Relaxed structures from a DFT study of Pt at the coincidence interface of Cu(111) with bcc Ta(110)

They can include metastable forms and reference structures, such as a clean host or a free molecule. Learned potentials proposed many of the starting structures, and made any amorphous part.

A periodic cell (Cu97PtTa40), relaxed in r2SCAN with the first 24 atoms held:
138
Lattice="7.5846 4.379 0 -2.5282 8.7579 0 0.9129 1.7468 23.9855" pbc="T T T"
Ta 0.338 3.872 20.048
Ta 3.619 4.77 20.002
Ta 6.896 5.652 20.015
Ta 4.634 7.392 20.05
Ta -0.975 8.268 20.037
Ta 0.043 10.903 19.997
Ta 3.338 11.817 20.033
Ta 1.357 6.507 20.109
Ta 2.33 9.189 20.098
Ta 5.619 10.016 20.083
Cu 1.108 2.26 22.237
Cu 2.27 4.449 22.222
Cu 5.094 4.63 22.236
Cu 1.385 11.192 22.22
Cu 3.554 6.615 22.31
Cu 6.22 6.824 22.319
Cu 0.084 9.008 22.298
Cu 5.026 13.202 22.303
Cu 4.904 8.844 22.408
Cu 3.815 10.988 22.425
Cu 6.289 11.154 22.401
Cu 7.389 9.021 22.455
Cu 1.112 6.769 22.619
Cu 2.482 8.844 22.604
Cu 2.807 2.077 0.334
Cu 0.249 2.03 0.408
Cu 4.063 4.234 0.399
Cu 6.588 4.224 0.388
Cu -0.972 8.658 0.374
Cu 2.804 10.8 0.414
Cu 1.521 4.196 0.497
Cu 2.802 6.368 0.549
Cu 5.31 6.407 0.5
Cu 1.531 8.638 0.504
Cu 4.074 8.587 0.508
Cu 5.35 10.826 0.452
Cu -1.03 4.23 0.588
Cu 0.246 6.449 0.599
Cu 1.552 1.321 2.46
Cu 0.266 3.478 2.547
Cu 2.815 3.493 2.494
Cu 5.34 3.495 2.474
Cu 4.06 5.664 2.547
Cu 6.603 5.677 2.497
Cu 1.531 10.079 2.506
Cu 4.052 10.057 2.518
Cu 5.337 12.264 2.482
Cu -1.029 5.681 2.599
Cu 1.514 5.663 2.583
Cu 0.249 7.892 2.566
Cu 2.771 7.86 2.557
Cu 5.296 7.853 2.582
Cu 0.287 0.565 4.541
Cu 1.548 2.759 4.558
Cu 4.075 2.759 4.557
Cu 0.24 4.931 4.628
Cu 2.789 4.939 4.597
Cu 5.333 4.94 4.552
Cu -1.022 7.127 4.628
Cu 1.497 7.118 4.628
Cu 4.02 7.123 4.616
Cu 6.579 7.128 4.583
Cu 0.263 9.329 4.59
Cu 2.775 9.305 4.594
Cu 5.286 9.302 4.64
Cu 4.065 11.495 4.552
Cu 0.298 2.034 6.574
Cu 2.81 2.021 6.625
Cu 1.516 4.219 6.644
Cu 4.061 4.211 6.611
Cu 6.599 4.159 6.561
Cu 5.283 6.41 6.596
Cu 2.793 10.735 6.622
Cu 0.23 6.377 6.709
Cu 2.751 6.389 6.693
Cu -1.003 8.572 6.668
Cu 1.507 8.552 6.68
Cu 4.014 8.562 6.725
Cu 6.559 8.575 6.686
Cu 5.296 10.739 6.705
Cu 2.776 3.517 8.648
Pt 6.589 5.649 8.634
Cu 2.779 12.147 8.617
Cu 0.276 3.508 8.719
Cu 4.021 5.693 8.7
Cu 1.519 9.981 8.684
Cu -0.979 10.06 8.68
Cu -1.007 5.658 8.801
Cu 1.507 5.656 8.802
Cu 0.247 7.828 8.777
Cu 5.311 7.888 8.784
Cu 4.018 9.985 8.831
Cu 5.3 12.164 8.752
Cu 2.764 7.812 8.868
Cu 5.292 4.781 10.641
Cu 1.431 11.463 10.592
Cu 1.576 2.803 10.785
Cu 6.659 6.995 10.816
Cu 0.115 9.36 10.758
Cu 5.237 13.622 10.842
Cu 0.269 4.83 10.903
Cu 2.909 5.026 10.851
Cu -1.077 7.167 10.87
Cu 4.213 7.184 10.941
Cu 5.38 9.365 10.932
Cu 3.887 11.387 10.926
Cu 1.407 7.031 10.979
Cu 2.595 9.216 10.99
Ta 0.928 1.722 13.123
Ta 1.926 4.341 13.149
Ta 5.305 5.306 13.104
Ta 1.794 11.377 13.093
Ta -0.284 6.129 13.185
Ta 2.948 6.964 13.194
Ta 6.268 7.93 13.17
Ta 0.748 8.73 13.162
Ta 3.988 9.596 13.197
Ta 5.022 12.225 13.168
Ta 3.62 4.787 15.403
Ta 6.902 5.68 15.419
Ta -0.933 8.292 15.441
Ta 0.082 10.916 15.388
Ta 3.361 11.806 15.431
Ta 0.333 3.923 15.452
Ta 1.343 6.542 15.483
Ta 4.615 7.417 15.463
Ta 2.353 9.173 15.476
Ta 5.631 10.048 15.476
Ta 0.96 1.717 17.722
Ta 1.972 4.348 17.737
Ta 5.247 5.223 17.722
Ta 1.706 11.351 17.724
Ta -0.304 6.088 17.801
Ta 2.97 6.979 17.787
Ta 6.262 7.845 17.766
Ta 0.703 8.72 17.775
Ta 3.982 9.607 17.796
Ta 5.002 12.228 17.752

A slab (Cu98PtTa40), relaxed in r2SCAN with the first 24 atoms held:
139
Lattice="7.5846 4.379 0 -2.5282 8.7579 0 0 0 34.55" pbc="T T F"
Ta 2.571 2.145 13.294
Ta 0.338 3.872 13.345
Ta 3.619 4.77 13.299
Ta 6.896 5.652 13.312
Ta 4.634 7.392 13.348
Ta -0.975 8.268 13.334
Ta 3.338 11.817 13.331
Ta 1.357 6.507 13.406
Ta 2.33 9.189 13.396
Ta 5.619 10.016 13.38
Cu 1.108 2.26 15.534
Cu 3.913 2.434 15.518
Cu 2.27 4.449 15.52
Cu 5.094 4.63 15.534
Cu 7.554 4.444 15.601
Cu 3.554 6.615 15.607
Cu 6.22 6.824 15.617
Cu 0.084 9.008 15.596
Cu -1.296 6.775 15.698
Cu 4.904 8.844 15.705
Cu 3.815 10.988 15.722
Cu -0.196 4.642 15.753
Cu 1.112 6.769 15.916
Cu 2.482 8.844 15.901
Pt 6.89 5.649 4.673
Ta 6.262 7.787 6.426
Ta 4.992 12.268 6.425
Ta 1.049 1.745 6.479
Ta 4.203 2.524 6.502
Ta 1.992 4.393 6.502
Ta 5.146 5.173 6.48
Ta -0.356 6.066 6.481
Ta 2.968 7 6.509
Ta 0.698 8.674 6.507
Ta 4.025 9.608 6.482
Ta 0.314 3.898 8.704
Ta 6.89 5.649 8.701
Ta 1.314 6.524 8.735
Ta 4.62 7.402 8.722
Ta -0.953 8.272 8.72
Ta 2.354 9.15 8.733
Ta 5.627 10.026 8.721
Ta 3.354 11.779 8.701
Ta 2.615 2.143 8.755
Ta 3.58 4.774 8.756
Ta 0.954 1.703 11.028
Ta 4.239 2.576 11.035
Ta 1.955 4.344 11.038
Ta 5.242 5.215 11.031
Ta 5 12.221 11.049
Ta -0.317 6.076 11.083
Ta 2.969 6.979 11.075
Ta 6.255 7.832 11.059
Ta 0.698 8.698 11.073
Ta 3.987 9.597 11.076
Cu 3.726 3.844 17.624
Cu -0.077 1.615 17.683
Cu 2.477 1.67 17.66
Cu 1.169 3.799 17.704
Cu 6.256 3.813 17.702
Cu 4.982 6.001 17.691
Cu -1.31 8.219 17.736
Cu 2.443 5.965 17.79
Cu 3.728 8.139 17.841
Cu 6.231 8.173 17.793
Cu 2.457 10.407 17.786
Cu 5 10.358 17.796
Cu -0.106 5.995 17.875
Cu 1.171 8.217 17.881
Cu 1.206 0.914 19.778
Cu -0.061 3.079 19.809
Cu 2.473 3.102 19.763
Cu 4.987 3.107 19.794
Cu 3.735 5.273 19.797
Cu 6.262 5.281 19.782
Cu 1.183 9.68 19.844
Cu 3.709 9.65 19.847
Cu 4.983 11.851 19.806
Cu -1.353 5.256 19.877
Cu 1.191 5.259 19.851
Cu 2.446 7.449 19.874
Cu 4.988 7.444 19.852
Cu -0.092 7.467 19.877
Cu 1.206 2.369 21.862
Cu 3.725 2.378 21.876
Cu -0.074 4.544 21.907
Cu 2.466 4.552 21.879
Cu 4.995 4.56 21.869
Cu 7.521 4.559 21.863
Cu -1.351 6.738 21.909
Cu 1.182 6.734 21.918
Cu 3.72 6.733 21.903
Cu 6.258 6.739 21.887
Cu -0.078 8.939 21.896
Cu 2.446 8.931 21.907
Cu 4.972 8.922 21.913
Cu 3.718 11.126 21.881
Cu -0.063 1.63 23.941
Cu 2.461 1.634 23.948
Cu 3.727 3.822 23.947
Cu 6.254 3.822 23.942
Cu 1.198 3.817 23.951
Cu -0.08 6.003 23.97
Cu 2.455 6.003 23.962
Cu 4.989 6.006 23.954
Cu -1.338 8.199 23.956
Cu 1.186 8.196 23.967
Cu 3.713 8.192 23.967
Cu 6.246 8.193 23.963
Cu 2.455 10.39 23.954
Cu 4.976 10.384 23.964
Cu 1.194 0.904 26.009
Cu -0.071 3.091 26.011
Cu 2.459 3.094 26.01
Cu 4.986 3.094 26.008
Cu -1.342 5.278 26.023
Cu 1.189 5.279 26.018
Cu 3.721 5.282 26.014
Cu 6.252 5.282 26.007
Cu -0.077 7.469 26.022
Cu 2.45 7.468 26.022
Cu 4.981 7.469 26.019
Cu 1.19 9.661 26.015
Cu 3.714 9.659 26.019
Cu 4.982 11.85 26.013
Cu 1.192 2.366 28.051
Cu 3.72 2.366 28.053
Cu -0.075 4.553 28.059
Cu 2.455 4.554 28.055
Cu 4.985 4.555 28.051
Cu 7.512 4.555 28.052
Cu -1.34 6.743 28.062
Cu 1.188 6.742 28.063
Cu 3.717 6.743 28.06
Cu 6.247 6.744 28.054
Cu -0.074 8.934 28.058
Cu 2.452 8.933 28.062
Cu 4.98 8.932 28.062
Cu 3.718 11.123 28.056

A slab (Cu97PtTa40), relaxed in r2SCAN with the first 24 atoms held:
138
Lattice="7.5846 4.379 0 -2.5282 8.7579 0 0 0 34.55" pbc="T T F"
Ta 2.571 2.145 13.294
Ta 0.338 3.872 13.345
Ta 3.619 4.77 13.299
Ta 6.896 5.652 13.312
Ta 4.634 7.392 13.348
Ta -0.975 8.268 13.334
Ta 3.338 11.817 13.331
Ta 1.357 6.507 13.406
Ta 2.33 9.189 13.396
Ta 5.619 10.016 13.38
Cu 1.108 2.26 15.534
Cu 3.913 2.434 15.518
Cu 2.27 4.449 15.52
Cu 5.094 4.63 15.534
Cu 7.554 4.444 15.601
Cu 3.554 6.615 15.607
Cu 6.22 6.824 15.617
Cu 0.084 9.008 15.596
Cu -1.296 6.775 15.698
Cu 4.904 8.844 15.705
Cu 3.815 10.988 15.722
Cu -0.196 4.642 15.753
Cu 1.112 6.769 15.916
Cu 2.482 8.844 15.901
Ta 0.951 1.712 6.494
Ta 4.236 2.576 6.498
Ta 1.959 4.342 6.498
Ta 5.245 5.207 6.495
Ta -0.32 6.087 6.51
Ta 2.972 6.967 6.509
Ta 6.254 7.838 6.503
Ta 0.695 8.709 6.508
Ta 3.988 9.589 6.51
Ta 4.999 12.217 6.502
Ta 2.593 2.144 8.711
Ta 0.313 3.901 8.725
Ta 3.601 4.774 8.712
Ta 6.89 5.65 8.712
Ta 1.326 6.526 8.744
Ta 4.612 7.402 8.734
Ta -0.944 8.273 8.732
Ta 2.342 9.15 8.742
Ta 5.626 10.027 8.744
Ta 3.355 11.777 8.721
Ta 0.956 1.706 11.03
Ta 4.231 2.579 11.037
Ta 1.962 4.342 11.04
Ta 5.24 5.213 11.033
Ta -0.312 6.076 11.094
Ta 2.966 6.974 11.077
Ta 6.252 7.835 11.064
Ta 0.702 8.704 11.075
Ta 3.981 9.598 11.087
Ta 5.001 12.218 11.054
Cu 3.733 3.846 17.625
Cu -0.07 1.617 17.683
Cu 2.484 1.672 17.659
Cu 1.175 3.801 17.704
Cu 6.263 3.815 17.703
Cu 4.989 6.002 17.691
Cu -1.302 8.221 17.735
Cu 2.449 5.966 17.789
Cu 3.735 8.141 17.841
Cu 6.238 8.174 17.794
Cu 2.465 10.408 17.787
Cu 5.007 10.36 17.796
Cu -0.1 5.997 17.877
Cu 1.178 8.218 17.882
Cu 1.219 0.918 19.778
Cu -0.048 3.082 19.811
Cu 2.485 3.106 19.763
Cu 4.999 3.111 19.795
Cu 3.747 5.276 19.798
Cu 6.274 5.284 19.782
Cu 1.195 9.683 19.845
Cu 3.721 9.652 19.847
Cu 4.996 11.854 19.805
Cu -1.341 5.259 19.878
Cu 1.203 5.263 19.853
Cu 5 7.447 19.852
Cu -0.08 7.471 19.878
Cu 2.459 7.451 19.875
Cu -0.044 0.184 21.862
Cu 1.224 2.372 21.864
Cu 3.741 2.381 21.874
Cu -0.056 4.546 21.91
Cu 2.483 4.556 21.881
Cu 5.013 4.564 21.868
Cu -1.333 6.742 21.908
Cu 1.199 6.737 21.921
Cu 3.738 6.736 21.906
Cu 6.275 6.741 21.889
Cu -0.06 8.942 21.898
Cu 2.464 8.933 21.907
Cu 4.99 8.924 21.913
Cu 3.735 11.129 21.879
Cu -0.041 1.634 23.944
Cu 3.749 3.826 23.948
Cu 6.276 3.828 23.937
Cu 2.474 10.393 23.95
Cu 2.483 1.637 23.951
Cu 1.22 3.82 23.953
Cu -0.06 6.006 23.973
Cu 2.476 6.007 23.966
Cu 5.01 6.009 23.957
Cu -1.316 8.202 23.958
Cu 1.206 8.2 23.971
Cu 3.735 8.196 23.969
Cu 6.266 8.197 23.966
Cu 4.999 10.388 23.96
Cu 1.217 0.912 26.015
Cu -0.047 3.098 26.012
Cu 2.485 3.099 26.013
Cu 4.999 3.108 25.994
Cu -1.314 5.283 26.029
Cu 1.214 5.284 26.017
Cu 3.747 5.289 26.017
Cu 6.277 5.29 26.012
Cu -0.051 7.474 26.029
Cu 2.474 7.476 26.025
Cu 5.008 7.474 26.025
Cu 3.74 9.648 26.005
Cu 1.213 9.667 26.021
Cu 5.021 11.864 25.999
Cu -0.027 0.208 28.082
Cu 1.218 2.378 28.053
Cu 3.715 2.378 28.083
Cu -0.044 4.556 28.061
Cu 2.475 4.566 28.058
Cu 4.994 4.588 28.081
Cu 1.217 6.745 28.065
Cu 3.742 6.747 28.063
Cu 6.278 6.749 28.056
Cu -1.279 6.751 28.092
Cu -0.043 8.943 28.063
Cu 2.468 8.912 28.091
Cu 5.023 8.911 28.093
Pt 3.745 11.13 28.111

A slab (Cu97PtTa40), relaxed in r2SCAN with the first 24 atoms held:
138
Lattice="7.5846 4.379 0 -2.5282 8.7579 0 0 0 34.55" pbc="T T F"
Ta 2.571 2.145 13.294
Ta 0.338 3.872 13.345
Ta 3.619 4.77 13.299
Ta 6.896 5.652 13.312
Ta 4.634 7.392 13.348
Ta -0.975 8.268 13.334
Ta 3.338 11.817 13.331
Ta 1.357 6.507 13.406
Ta 2.33 9.189 13.396
Ta 5.619 10.016 13.38
Cu 1.108 2.26 15.534
Cu 3.913 2.434 15.518
Cu 2.27 4.449 15.52
Cu 5.094 4.63 15.534
Cu 7.554 4.444 15.601
Cu 3.554 6.615 15.607
Cu 6.22 6.824 15.617
Cu 0.084 9.008 15.596
Cu -1.296 6.775 15.698
Cu 4.904 8.844 15.705
Cu 3.815 10.988 15.722
Cu -0.196 4.642 15.753
Cu 1.112 6.769 15.916
Cu 2.482 8.844 15.901
Ta 0.951 1.71 6.495
Ta 4.236 2.574 6.5
Ta 1.959 4.34 6.5
Ta 5.245 5.205 6.496
Ta -0.32 6.084 6.511
Ta 2.972 6.965 6.511
Ta 6.254 7.836 6.504
Ta 0.694 8.707 6.509
Ta 3.989 9.588 6.513
Ta 5 12.216 6.503
Ta 2.592 2.143 8.712
Ta 0.312 3.899 8.726
Ta 3.603 4.773 8.713
Ta 6.89 5.648 8.712
Ta 1.326 6.524 8.745
Ta 4.612 7.402 8.735
Ta -0.944 8.271 8.732
Ta 2.341 9.148 8.743
Ta 5.627 10.026 8.745
Ta 3.355 11.775 8.722
Ta 0.956 1.705 11.03
Ta 4.231 2.578 11.037
Ta 1.963 4.341 11.04
Ta 5.241 5.212 11.033
Ta -0.311 6.075 11.095
Ta 2.967 6.972 11.077
Ta 6.252 7.835 11.065
Ta 0.701 8.704 11.076
Ta 3.981 9.597 11.087
Ta 5.003 12.216 11.054
Cu 3.727 3.845 17.625
Cu -0.075 1.617 17.683
Cu 2.477 1.671 17.661
Cu 1.171 3.801 17.703
Cu 6.257 3.815 17.702
Cu 4.984 6.002 17.689
Cu -1.309 8.22 17.738
Cu 2.445 5.966 17.789
Cu 3.729 8.141 17.838
Cu 6.233 8.176 17.792
Cu 2.457 10.408 17.785
Cu 5.002 10.361 17.797
Cu -0.105 5.998 17.876
Cu 1.172 8.218 17.881
Cu 1.207 0.917 19.781
Cu -0.057 3.084 19.807
Cu 2.474 3.107 19.764
Cu 4.989 3.108 19.796
Cu 3.739 5.275 19.795
Cu 6.264 5.283 19.781
Cu 4.992 7.448 19.847
Cu 1.183 9.683 19.844
Cu 3.711 9.653 19.843
Cu 4.985 11.854 19.81
Cu -1.35 5.262 19.877
Cu 1.196 5.264 19.851
Cu -0.089 7.47 19.88
Cu 2.449 7.452 19.87
Cu 1.208 2.375 21.866
Cu 3.724 2.38 21.877
Cu -0.065 4.552 21.906
Cu 2.473 4.557 21.88
Cu 5.001 4.559 21.867
Cu 7.523 4.562 21.869
Cu -1.346 6.743 21.915
Cu 1.189 6.74 21.919
Cu 3.724 6.736 21.896
Cu 6.265 6.742 21.881
Cu -0.079 8.943 21.9
Cu 2.446 8.936 21.903
Cu 4.976 8.928 21.906
Cu 3.721 11.125 21.884
Cu -0.054 1.634 23.947
Cu 3.729 3.822 23.947
Cu 6.26 3.82 23.947
Cu 4.995 5.989 23.932
Cu 3.698 8.209 23.94
Cu 6.271 8.208 23.939
Cu 2.459 1.638 23.955
Cu 1.209 3.826 23.955
Cu -0.07 6.017 23.975
Cu 2.458 6.009 23.964
Cu -1.338 8.203 23.966
Cu 1.183 8.207 23.969
Cu 2.453 10.398 23.956
Cu 4.982 10.392 23.968
Cu 1.204 0.911 26.024
Cu -0.025 3.098 26.028
Cu 2.465 3.098 26.022
Cu 4.99 3.102 26.019
Cu -1.315 5.326 26.039
Cu 1.195 5.289 26.031
Cu 3.703 5.253 26.029
Cu 6.279 5.255 26.023
Cu -0.075 7.483 26.036
Cu 2.413 7.48 26.036
Cu 1.189 9.675 26.024
Cu 3.699 9.707 26.034
Cu 4.99 11.862 26.031
Pt 4.984 7.479 26.052
Cu 1.208 2.37 28.081
Cu 3.731 2.378 28.066
Cu -0.064 4.566 28.088
Cu 2.453 4.557 28.083
Cu 4.989 4.56 28.079
Cu 7.528 4.566 28.084
Cu 1.184 6.749 28.092
Cu 3.685 6.734 28.128
Cu 6.289 6.734 28.123
Cu -1.334 6.763 28.094
Cu -0.061 8.945 28.074
Cu 2.451 8.95 28.085
Cu 4.984 8.985 28.127
Cu 3.725 11.148 28.086

A slab (Cu97PtTa40), relaxed in r2SCAN with the first 24 atoms held:
138
Lattice="7.5846 4.379 0 -2.5282 8.7579 0 0 0 34.55" pbc="T T F"
Ta 2.571 2.145 13.294
Ta 0.338 3.872 13.345
Ta 3.619 4.77 13.299
Ta 6.896 5.652 13.312
Ta 4.634 7.392 13.348
Ta -0.975 8.268 13.334
Ta 3.338 11.817 13.331
Ta 1.357 6.507 13.406
Ta 2.33 9.189 13.396
Ta 5.619 10.016 13.38
Cu 1.108 2.26 15.534
Cu 3.913 2.434 15.518
Cu 2.27 4.449 15.52
Cu 5.094 4.63 15.534
Cu 7.554 4.444 15.601
Cu 3.554 6.615 15.607
Cu 6.22 6.824 15.617
Cu 0.084 9.008 15.596
Cu -1.296 6.775 15.698
Cu 4.904 8.844 15.705
Cu 3.815 10.988 15.722
Cu -0.196 4.642 15.753
Cu 1.112 6.769 15.916
Cu 2.482 8.844 15.901
Pt 2.344 9.148 4.689
Ta 4.242 2.53 6.421
Ta 2.965 7.011 6.432
Ta 0.947 1.744 6.495
Ta 1.996 4.359 6.47
Ta 5.208 5.187 6.467
Ta -0.351 6.033 6.514
Ta 6.261 7.803 6.503
Ta 0.596 8.673 6.493
Ta 4.088 9.623 6.497
Ta 5.032 12.267 6.506
Ta 2.604 2.144 8.701
Ta 0.326 3.9 8.718
Ta 3.602 4.774 8.69
Ta 6.878 5.647 8.704
Ta 1.326 6.528 8.724
Ta 4.603 7.4 8.722
Ta 2.342 9.149 8.732
Ta 3.355 11.771 8.701
Ta -0.966 8.272 8.775
Ta 5.649 10.024 8.788
Ta 0.959 1.712 11.029
Ta 4.234 2.573 11.032
Ta 1.968 4.342 11.03
Ta 5.235 5.212 11.023
Ta -0.305 6.075 11.092
Ta 2.964 6.977 11.071
Ta 6.25 7.83 11.062
Ta 0.703 8.707 11.074
Ta 3.98 9.594 11.086
Ta 4.994 12.218 11.053
Cu 3.727 3.844 17.625
Cu -0.076 1.614 17.684
Cu 2.477 1.669 17.659
Cu 1.17 3.798 17.704
Cu 6.256 3.814 17.702
Cu 4.983 6.002 17.69
Cu -1.31 8.218 17.737
Cu 2.444 5.966 17.79
Cu 3.728 8.141 17.841
Cu 6.232 8.173 17.792
Cu 2.457 10.407 17.787
Cu 5 10.359 17.795
Cu -0.106 5.995 17.876
Cu 1.171 8.216 17.882
Cu 1.207 0.914 19.778
Cu -0.059 3.08 19.806
Cu 2.475 3.102 19.762
Cu 4.989 3.107 19.797
Cu 1.194 5.26 19.85
Cu 3.738 5.274 19.796
Cu 6.262 5.281 19.782
Cu 1.183 9.68 19.845
Cu 3.709 9.652 19.85
Cu 4.984 11.85 19.808
Cu -1.354 5.257 19.877
Cu 4.99 7.446 19.851
Cu -0.092 7.467 19.878
Cu 2.448 7.45 19.874
Cu 1.209 2.367 21.859
Cu 3.727 2.376 21.879
Cu -0.071 4.542 21.901
Cu 2.471 4.551 21.875
Cu 4.998 4.56 21.872
Cu 7.521 4.557 21.863
Cu -1.351 6.736 21.91
Cu 1.184 6.733 21.916
Cu 3.723 6.736 21.902
Cu 6.261 6.74 21.882
Cu -0.078 8.936 21.896
Cu 2.446 8.932 21.91
Cu 4.973 8.924 21.915
Cu 3.719 11.126 21.89
Cu -0.063 1.629 23.934
Cu 2.461 1.63 23.945
Cu 1.204 3.817 23.942
Cu 3.734 3.819 23.946
Cu 6.255 3.819 23.952
Cu -0.079 6 23.964
Cu 2.461 6.004 23.956
Cu 4.993 6.009 23.951
Cu -1.344 8.193 23.955
Cu 1.184 8.195 23.965
Cu 3.713 8.199 23.968
Cu 6.249 8.195 23.959
Cu 2.458 10.391 23.964
Cu 4.974 10.385 23.976
Cu 1.196 0.899 25.995
Cu -0.065 3.092 25.998
Cu 2.464 3.094 25.998
Cu 5.007 3.085 26.042
Cu -1.349 5.283 26.02
Cu 1.192 5.281 26.007
Cu 3.723 5.279 26.002
Cu 6.255 5.276 26.004
Cu -0.08 7.471 26.009
Cu 2.455 7.469 26.012
Cu 4.981 7.472 26.006
Cu 1.201 9.665 26.014
Cu 3.716 9.684 26.057
Cu 4.962 11.839 26.05
Cu -0.057 0.2 28.019
Cu 1.192 2.374 28.047
Cu 3.7 2.363 28.02
Cu 2.46 4.552 28.046
Cu 4.976 4.578 28.018
Cu -1.314 6.743 28.028
Cu 2.439 8.911 28.031
Cu 4.996 8.91 28.03
Cu -0.072 4.553 28.05
Cu 1.194 6.734 28.061
Cu 3.716 6.748 28.057
Cu 6.253 6.74 28.05
Cu -0.074 8.932 28.053
